Relaxed point defects in AlAg5Mg2 (P4/mmm)

Each is one defect in a periodic cell, named by the atoms that it adds and removes. Nearby atoms may have rearranged, and its site needn't be the most stable one. Unless it was free, the lattice is the bulk crystal's, which may come from another functional.

One Mg vacancy (Ag40Al8Mg15), relaxed in r2SCAN:
63
Lattice="0 -9.1772 6.5232 -9.1772 0 6.5232 -18.3544 -18.3544 13.0465" pbc="T T T"
Ag -2.294 -2.294 3.258
Ag -6.882 -4.514 4.914
Ag -4.521 -2.443 4.898
Ag -4.458 -6.883 5.126
Mg -6.882 -2.08 6.309
Mg -6.882 -6.883 6.519
Al -4.588 -4.589 6.519
Ag -6.882 -9.307 7.913
Ag -6.882 -4.458 7.913
Ag -11.322 -9.244 8.141
Ag -2.443 -9.244 8.141
Ag -9.251 -6.883 8.125
Ag -11.322 -4.522 8.141
Ag -6.882 -6.883 9.598
Ag -11.622 -6.883 9.684
Ag -11.471 -11.472 9.781
Ag -6.882 -11.321 9.878
Mg -8.966 -9.214 9.872
Mg -4.799 -9.214 9.872
Ag -9.243 -11.621 11.421
Ag -13.699 -11.322 11.421
Ag -16.059 -9.252 11.437
Ag -9.265 -6.883 11.36
Ag -11.486 -13.832 11.459
Ag -11.455 -9.111 11.459
Ag -9.307 -16.06 11.649
Ag -16.059 -14.466 11.935
Mg -16.059 -11.685 12.832
Al -9.176 -13.766 13.043
Al -13.692 -13.693 13.043
Mg -11.471 -11.472 13.043
Al -9.249 -9.25 13.043
Al -13.766 -9.177 13.043
Mg -11.685 -16.06 13.253
Ag -17.654 -16.06 14.15
Ag -14.465 -16.06 14.15
Ag -18.287 -11.487 14.626
Ag -13.832 -11.487 14.626
Ag -16.059 -18.442 14.725
Ag -16.059 -13.678 14.725
Mg -18.39 -18.144 16.213
Mg -13.729 -18.144 16.213
Ag -20.497 -16.06 16.207
Mg -18.39 -13.977 16.213
Mg -13.729 -13.977 16.213
Mg -18.143 -22.907 16.395
Mg -13.976 -22.907 16.395
Ag -16.059 -20.799 16.401
Ag -16.059 -16.06 16.487
Ag -18.42 -20.5 17.944
Ag -22.854 -16.06 17.883
Ag -20.632 -23.01 17.982
Ag -20.664 -18.288 17.982
Ag -25.237 -17.655 18.458
Al -18.427 -22.87 19.566
Mg -20.648 -20.649 19.566
Al -22.87 -18.427 19.566
Al -18.353 -18.354 19.566
Mg -20.434 -25.237 19.776
Ag -27.464 -20.633 21.15
Ag -23.009 -20.633 21.15
Ag -22.868 -25.237 21.171
Ag -20.797 -22.877 21.187
